Relaxed surfaces of CrO2 (Pnma)

Miller indices refer to the conventional cell with roughly a = 9.3 Å, b = 3.0 Å, c = 4.8 Å. A slab's termination, or an adsorbate's site, needn't be the most stable one. Unless it was free, the lattice is the bulk crystal's, which may come from another functional.

A (101) slab (12 Cr and 24 O atoms, net moment 24 μB), relaxed in r2SCAN:
36
Lattice="2.9089 0 0 0 10.2708 0 0 0 25.987" pbc="T T F"
O 0.727 5.677 7.167
O 0.727 9.475 7.932
O 2.182 3.6 8.207
Cr 2.182 5.467 8.175
Cr 2.182 0.294 8.517
O 2.182 7.23 8.849
O 0.727 1.45 8.895
Cr 0.727 3.265 9.457
O 0.727 5.094 9.516
Cr 0.727 8.266 9.472
O 2.182 9.485 9.958
O 2.182 2.995 10.648
O 0.727 7.657 11.206
O 0.727 1.139 12.007
Cr 2.182 2.316 12.4
O 2.182 5.575 12.366
Cr 2.182 7.473 12.442
O 0.727 3.422 12.981
O 2.182 9.233 13.006
Cr 0.727 5.181 13.545
Cr 0.727 0.068 13.587
O 0.727 7.079 13.621
O 2.182 1.245 13.98
O 2.182 4.997 14.781
O 0.727 9.66 15.339
O 0.727 3.17 16.029
Cr 2.182 4.389 16.515
O 2.182 7.56 16.471
Cr 2.182 9.389 16.53
O 2.182 0.934 17.092
O 0.727 5.425 17.138
Cr 0.727 2.09 17.47
Cr 0.727 7.188 17.812
O 0.727 9.055 17.78
O 2.182 3.179 18.055
O 2.182 6.978 18.82

A (101) slab with H added as an adsorbate (36 Cr, 1 H and 72 O atoms, net moment 73 μB), relaxed in r2SCAN with the first 54 atoms held:
109
Lattice="8.7267 0 0 0 10.2708 0 0 0 25.987" pbc="T T F"
O 0.727 5.677 5.917
O 3.636 5.677 5.917
O 6.545 5.677 5.917
O 0.727 9.475 6.682
O 3.636 9.475 6.682
O 6.545 9.475 6.682
Cr 2.182 5.467 6.925
Cr 5.091 5.467 6.925
Cr 8 5.467 6.925
O 2.182 3.6 6.957
O 5.091 3.6 6.957
O 8 3.6 6.957
Cr 2.182 0.294 7.267
Cr 5.091 0.294 7.267
Cr 8 0.294 7.267
O 0.727 1.45 7.645
O 3.636 1.45 7.645
O 6.545 1.45 7.645
O 2.182 7.23 7.599
O 5.091 7.23 7.599
O 8 7.23 7.599
Cr 0.727 3.265 8.207
Cr 3.636 3.265 8.207
Cr 6.545 3.265 8.207
Cr 0.727 8.266 8.222
Cr 3.636 8.266 8.222
Cr 6.545 8.266 8.222
O 0.727 5.094 8.266
O 3.636 5.094 8.266
O 6.545 5.094 8.266
O 2.182 9.485 8.708
O 5.091 9.485 8.708
O 8 9.485 8.708
O 2.182 2.995 9.398
O 5.091 2.995 9.398
O 8 2.995 9.398
O 0.727 7.657 9.956
O 3.636 7.657 9.956
O 6.545 7.657 9.956
O 0.727 1.139 10.757
O 3.636 1.139 10.757
O 6.545 1.139 10.757
O 2.182 5.575 11.116
O 5.091 5.575 11.116
O 8 5.575 11.116
Cr 2.182 2.316 11.15
Cr 5.091 2.316 11.15
Cr 8 2.316 11.15
Cr 2.182 7.473 11.192
Cr 5.091 7.473 11.192
Cr 8 7.473 11.192
O 0.727 3.422 11.731
O 3.636 3.422 11.731
O 6.545 3.422 11.731
O 2.182 9.232 11.763
O 5.09 9.234 11.76
O 8.001 9.234 11.76
Cr 0.726 0.067 12.342
Cr 3.637 0.067 12.342
Cr 6.545 0.07 12.34
Cr 0.728 5.181 12.295
Cr 3.636 5.181 12.295
Cr 6.545 5.182 12.296
O 0.727 7.079 12.374
O 3.636 7.079 12.374
O 6.545 7.081 12.37
O 2.182 1.248 12.73
O 5.092 1.25 12.729
O 7.998 1.25 12.729
O 2.182 4.986 13.521
O 5.091 4.994 13.528
O 7.999 4.994 13.528
O 0.72 9.689 14.096
O 3.643 9.689 14.096
O 6.545 9.681 14.096
O 0.717 3.15 14.796
O 3.646 3.15 14.796
O 6.545 3.166 14.794
O 2.182 7.556 15.232
O 5.119 7.568 15.215
O 7.972 7.568 15.215
Cr 2.182 4.356 15.257
Cr 5.088 4.38 15.263
Cr 8.002 4.38 15.263
Cr 2.182 9.448 15.312
Cr 5.098 9.418 15.292
Cr 7.992 9.418 15.292
O 5.101 0.947 15.89
O 7.99 0.947 15.89
O 2.182 0.963 15.868
O 0.728 5.417 15.86
O 3.635 5.417 15.86
O 6.545 5.447 15.915
Cr 0.721 2.104 16.26
Cr 3.643 2.104 16.26
Cr 6.545 2.113 16.251
Cr 0.701 7.196 16.392
Cr 3.663 7.196 16.392
O 0.721 9.064 16.51
O 3.642 9.064 16.51
O 6.545 9.03 16.557
Cr 6.545 7.158 16.657
O 2.182 3.194 16.844
O 5.094 3.2 16.838
O 7.997 3.2 16.838
O 5.181 6.975 17.588
O 7.909 6.975 17.588
O 2.182 6.976 17.679
H 2.182 6.206 18.256

A (101) slab (36 Cr and 72 O atoms, net moment 72 μB), relaxed in r2SCAN with the first 54 atoms held:
108
Lattice="8.7267 0 0 0 10.2708 0 0 0 25.987" pbc="T T F"
O 0.727 5.677 5.917
O 3.636 5.677 5.917
O 6.545 5.677 5.917
O 0.727 9.475 6.682
O 3.636 9.475 6.682
O 6.545 9.475 6.682
Cr 2.182 5.467 6.925
Cr 5.091 5.467 6.925
Cr 8 5.467 6.925
O 2.182 3.6 6.957
O 5.091 3.6 6.957
O 8 3.6 6.957
Cr 2.182 0.294 7.267
Cr 5.091 0.294 7.267
Cr 8 0.294 7.267
O 0.727 1.45 7.645
O 3.636 1.45 7.645
O 6.545 1.45 7.645
O 2.182 7.23 7.599
O 5.091 7.23 7.599
O 8 7.23 7.599
Cr 0.727 3.265 8.207
Cr 3.636 3.265 8.207
Cr 6.545 3.265 8.207
Cr 0.727 8.266 8.222
Cr 3.636 8.266 8.222
Cr 6.545 8.266 8.222
O 0.727 5.094 8.266
O 3.636 5.094 8.266
O 6.545 5.094 8.266
O 2.182 9.485 8.708
O 5.091 9.485 8.708
O 8 9.485 8.708
O 2.182 2.995 9.398
O 5.091 2.995 9.398
O 8 2.995 9.398
O 0.727 7.657 9.956
O 3.636 7.657 9.956
O 6.545 7.657 9.956
O 0.727 1.139 10.757
O 3.636 1.139 10.757
O 6.545 1.139 10.757
O 2.182 5.575 11.116
O 5.091 5.575 11.116
O 8 5.575 11.116
Cr 2.182 2.316 11.15
Cr 5.091 2.316 11.15
Cr 8 2.316 11.15
Cr 2.182 7.473 11.192
Cr 5.091 7.473 11.192
Cr 8 7.473 11.192
O 0.727 3.422 11.731
O 3.636 3.422 11.731
O 6.545 3.422 11.731
O 2.182 9.232 11.76
O 5.091 9.234 11.759
O 7.999 9.234 11.759
Cr 0.724 0.067 12.338
Cr 3.639 0.067 12.338
Cr 6.545 0.072 12.342
Cr 0.726 5.181 12.296
Cr 3.637 5.181 12.296
Cr 6.545 5.182 12.296
O 0.728 7.079 12.372
O 3.636 7.079 12.372
O 6.545 7.081 12.37
O 2.182 1.244 12.73
O 5.092 1.249 12.73
O 7.998 1.249 12.73
O 2.182 4.988 13.528
O 5.093 5.003 13.531
O 7.997 5.003 13.531
O 0.714 9.67 14.091
O 3.65 9.67 14.091
O 6.545 9.665 14.101
O 0.714 3.164 14.788
O 3.65 3.164 14.788
O 6.545 3.18 14.785
O 2.182 7.557 15.216
O 5.114 7.567 15.232
O 7.976 7.567 15.232
Cr 2.182 4.37 15.265
Cr 5.09 4.397 15.268
Cr 8 4.397 15.268
Cr 5.094 9.368 15.283
Cr 7.996 9.368 15.283
Cr 2.182 9.453 15.292
O 2.182 0.963 15.84
O 5.095 0.924 15.878
O 7.995 0.924 15.878
O 0.726 5.423 15.876
O 3.637 5.423 15.876
O 6.545 5.459 15.926
Cr 0.713 2.099 16.236
Cr 3.65 2.099 16.236
Cr 6.545 2.096 16.221
Cr 0.786 7.194 16.475
Cr 3.578 7.194 16.475
O 0.729 9.066 16.511
O 3.635 9.066 16.511
O 6.545 9.024 16.566
Cr 6.545 7.169 16.69
O 2.182 3.182 16.814
O 5.099 3.186 16.817
O 7.991 3.186 16.817
O 2.182 6.996 17.588
O 5.18 6.984 17.608
O 7.91 6.984 17.608

A (001) slab (12 Cr and 24 O atoms, net moment 24 μB), relaxed in r2SCAN:
36
Lattice="2.9089 0 0 0 9.1557 0 0 0 27.762" pbc="T T F"
O 0.727 2.052 7.206
O 2.182 8.828 7.234
Cr 2.182 1.431 8.037
Cr 0.727 8.106 8.268
O 2.182 7.097 8.927
O 0.727 0.423 9.142
O 2.182 2.567 9.472
O 0.727 4.876 9.478
Cr 2.182 5.787 10.315
Cr 0.727 3.272 10.502
O 2.182 4.185 11.336
O 0.727 6.574 11.277
O 0.727 1.983 11.819
O 2.182 8.762 11.798
Cr 0.727 7.835 12.634
Cr 2.182 1.213 12.806
O 0.727 0.293 13.641
O 2.182 7.068 13.613
O 2.182 2.49 14.149
O 0.727 4.871 14.121
Cr 2.182 5.791 14.956
Cr 0.727 3.257 15.128
O 0.727 6.561 15.943
O 2.182 4.184 15.964
O 2.182 8.762 16.426
O 0.727 1.996 16.485
Cr 0.727 7.849 17.26
Cr 2.182 1.209 17.447
O 0.727 0.298 18.284
O 2.182 7.145 18.29
O 0.727 5.001 18.62
O 2.182 2.52 18.835
Cr 0.727 3.528 19.494
Cr 2.182 6.009 19.725
O 2.182 4.25 20.528
O 0.727 6.629 20.556

A (102) slab (20 Cr and 40 O atoms, net moment 40 μB), relaxed in r2SCAN with the first 24 atoms held:
60
Lattice="2.9089 0 0 0 18.8936 0 0 0 26.7559" pbc="T T F"
O 2.182 6.061 11.349
Cr 2.182 12.421 11.287
Cr 0.727 9.912 11.713
O 0.727 16.272 11.651
Cr 2.182 17.381 12.216
O 0.727 11.717 12.313
O 2.182 13.98 12.285
O 0.727 4.059 12.406
O 2.182 9.4 12.85
O 2.182 1.742 12.943
Cr 0.727 14.972 13.039
O 0.727 18.373 12.97
Cr 2.182 3.548 13.542
O 2.182 16.081 13.605
O 0.727 7.399 13.906
Cr 0.727 1.038 13.969
O 2.182 5.107 14.541
Cr 2.182 8.507 14.471
O 0.727 2.844 14.568
O 0.727 14.08 14.661
O 2.182 0.527 15.105
O 0.727 9.5 15.225
O 2.182 11.763 15.198
Cr 0.727 6.099 15.295
O 0.727 15.194 7.272
O 2.182 12.882 7.807
O 0.727 2.947 7.954
Cr 2.182 16.151 8.098
O 2.182 0.677 8.41
Cr 0.727 13.68 8.474
O 0.727 17.301 8.455
Cr 2.182 2.478 8.868
O 0.727 6.307 9.344
O 2.182 14.926 9.3
Cr 0.727 0.024 9.522
O 2.182 3.981 9.986
O 0.727 1.766 10.069
Cr 2.182 7.303 10.057
O 0.727 12.889 10.13
O 2.182 18.34 10.595
O 0.727 8.37 10.667
O 2.182 10.615 10.68
Cr 0.727 4.913 10.762
Cr 2.182 13.492 15.754
O 2.182 7.205 15.869
O 0.727 17.392 16.07
Cr 0.727 10.998 16.344
Cr 2.182 18.51 16.71
O 0.727 12.822 16.849
O 2.182 15.057 16.787
O 0.727 5.159 16.955
O 2.182 2.685 17.342
O 2.182 10.539 17.271
Cr 0.727 16.127 17.367
O 0.727 0.52 17.539
Cr 2.182 4.33 17.831
O 2.182 17.114 18.092
Cr 0.727 1.982 18.661
O 0.727 3.873 19.01
O 2.182 1.572 19.616

A (201) slab (16 Cr and 32 O atoms, net moment 32 μB), relaxed in r2SCAN:
48
Lattice="2.9089 0 0 0 13.0567 0 0 0 26.5157" pbc="T T F"
O 0.727 6.72 6.523
O 0.727 4.029 7.299
O 0.727 1.495 7.415
Cr 2.182 2.669 7.573
Cr 0.727 5.735 7.727
O 0.727 10.773 7.968
O 2.182 6.072 8.771
Cr 2.182 10.872 8.994
O 2.182 12.772 9.084
Cr 0.727 0.896 9.335
O 2.182 2.216 9.317
O 2.182 9.112 9.596
O 0.727 10.934 10.377
O 0.727 4.796 10.705
Cr 2.182 6.053 10.797
O 0.727 7.279 10.912
Cr 0.727 9.163 10.89
O 0.727 0.933 11.149
O 2.182 9.31 12.102
O 2.182 3.012 12.347
Cr 2.182 1.149 12.393
Cr 0.727 4.236 12.541
O 2.182 5.504 12.569
O 2.182 12.359 12.89
O 0.727 1.13 13.626
O 0.727 7.985 13.947
Cr 2.182 9.253 13.974
Cr 0.727 12.34 14.122
O 0.727 10.477 14.168
O 0.727 4.179 14.414
O 2.182 12.556 15.366
Cr 2.182 4.326 15.626
O 2.182 6.21 15.604
Cr 0.727 7.436 15.718
O 2.182 8.693 15.811
O 2.182 2.555 16.139
O 0.727 4.377 16.92
O 0.727 11.273 17.198
Cr 2.182 12.593 17.181
O 0.727 0.717 17.432
Cr 0.727 2.617 17.522
O 0.727 7.417 17.745
O 2.182 2.716 18.548
Cr 2.182 7.754 18.789
Cr 0.727 10.82 18.943
O 2.182 11.994 19.101
O 2.182 9.46 19.217
O 2.182 6.769 19.992

A (001) slab (48 Cr and 96 O atoms, net moment 96 μB), relaxed in r2SCAN:
144
Lattice="9.6067 0 0 -3.5233 11.0894 0 0 0 27.762" pbc="T T F"
O 1.385 2.64 7.097
O 0.409 5.469 7.137
O -0.431 8.337 7.099
O 8.179 3.338 7.164
O 7.283 6.146 7.166
O 9.143 0.504 7.267
O 6.434 9.017 7.267
O -1.442 10.988 7.378
Cr 1.135 1.279 7.983
Cr 0.193 3.935 8.029
Cr -0.654 6.592 8.026
Cr -1.424 9.304 7.983
Cr 7.892 1.716 8.146
Cr 6.996 4.508 8.166
Cr 6.114 7.305 8.153
Cr 5.39 10.104 8.43
O 7.42 0.002 8.877
O 4.744 8.434 8.885
O -0.208 2.162 9.018
O 6.582 2.845 8.951
O -1.123 4.979 9.036
O 5.703 5.63 8.96
O -2.005 7.811 9.022
O 4.875 0.78 9.435
O 2.195 1.475 9.428
O 4.004 3.561 9.439
O 1.359 4.24 9.431
O 3.121 6.335 9.449
O 0.467 7.014 9.434
O -0.449 9.763 9.434
O 2.209 9.093 9.462
O -3.122 10.453 9.5
Cr 5.307 2.444 10.279
Cr 4.432 5.222 10.29
Cr 3.522 7.996 10.312
Cr 2.64 10.749 10.301
Cr 3.334 0.299 10.458
Cr 2.463 3.089 10.472
Cr 1.583 5.837 10.46
Cr 0.687 8.591 10.47
O 6.489 1.283 11.252
O 3.766 1.956 11.284
O 5.602 4.062 11.264
O 2.898 4.736 11.31
O 4.721 6.854 11.26
O 2.005 7.497 11.316
O 3.831 9.613 11.273
O 1.106 10.277 11.292
O 9.008 0.571 11.78
O 1.233 2.679 11.784
O 8.128 3.341 11.769
O 0.347 5.448 11.777
O 7.246 6.117 11.771
O -0.54 8.221 11.789
O 6.366 8.889 11.783
O -1.416 10.995 11.786
Cr 7.687 1.678 12.61
Cr 6.808 4.449 12.61
Cr 5.929 7.223 12.614
Cr 5.046 9.996 12.625
Cr 0.941 1.061 12.777
Cr 0.059 3.831 12.768
Cr -0.823 6.603 12.774
Cr -1.703 9.379 12.783
O 7.401 0.065 13.603
O -0.376 2.17 13.611
O 6.522 2.831 13.594
O -1.257 4.938 13.609
O 5.642 5.605 13.593
O -2.137 7.71 13.617
O 4.762 8.378 13.602
O -3.019 10.487 13.619
O 4.867 0.779 14.102
O 2.16 1.447 14.118
O 3.988 3.552 14.094
O 1.279 4.219 14.108
O 3.106 6.329 14.095
O 0.396 6.995 14.111
O 2.225 9.101 14.102
O -0.483 9.764 14.121
Cr 5.303 2.444 14.936
Cr 4.421 5.22 14.931
Cr 3.542 7.991 14.938
Cr 2.661 10.764 14.943
Cr 3.326 0.291 15.104
Cr 2.447 3.064 15.095
Cr 1.563 5.837 15.086
Cr 0.683 8.609 15.104
O 6.472 1.291 15.935
O 3.765 1.959 15.94
O 5.587 4.062 15.921
O 2.883 4.729 15.929
O 4.708 6.836 15.928
O 2.002 7.501 15.934
O 3.834 9.611 15.929
O 1.124 10.274 15.945
O 9.023 0.578 16.402
O 8.13 3.339 16.395
O 0.349 5.455 16.439
O 7.231 6.119 16.421
O 6.367 8.887 16.428
O -1.403 10.994 16.449
O 1.239 2.695 16.451
O -0.516 8.215 16.461
Cr 6.813 4.432 17.241
Cr 5.064 10.021 17.24
Cr 7.708 1.679 17.252
Cr 5.936 7.231 17.254
Cr 0.949 1.065 17.422
Cr 0.041 3.837 17.399
Cr -0.841 6.591 17.412
Cr -1.698 9.375 17.434
O -1.272 4.935 18.25
O 3.004 6.295 18.213
O 7.484 0.082 18.282
O -0.361 2.177 18.263
O 6.592 2.856 18.277
O 5.676 5.604 18.278
O -2.129 7.711 18.277
O 4.797 8.406 18.284
O -3.001 10.492 18.273
O 5.002 0.821 18.676
O 4.12 3.652 18.689
O 2.394 9.095 18.694
O 2.221 1.472 18.752
O 1.263 4.276 18.826
O 0.416 6.934 18.834
O -0.423 9.777 18.763
Cr 1.909 5.946 19.282
Cr 3.515 0.351 19.546
Cr 2.632 3.148 19.558
Cr 0.887 8.648 19.566
Cr 5.471 2.435 19.686
Cr 4.701 5.149 19.728
Cr 3.736 8.21 19.73
Cr 2.795 10.867 19.684
O 4.684 6.83 20.335
O 2.953 4.859 20.444
O 2.139 7.435 20.446
O 3.8 1.989 20.546
O 1.174 10.27 20.548
O 6.534 1.312 20.575
O 5.693 4.179 20.611
O 3.986 9.572 20.616
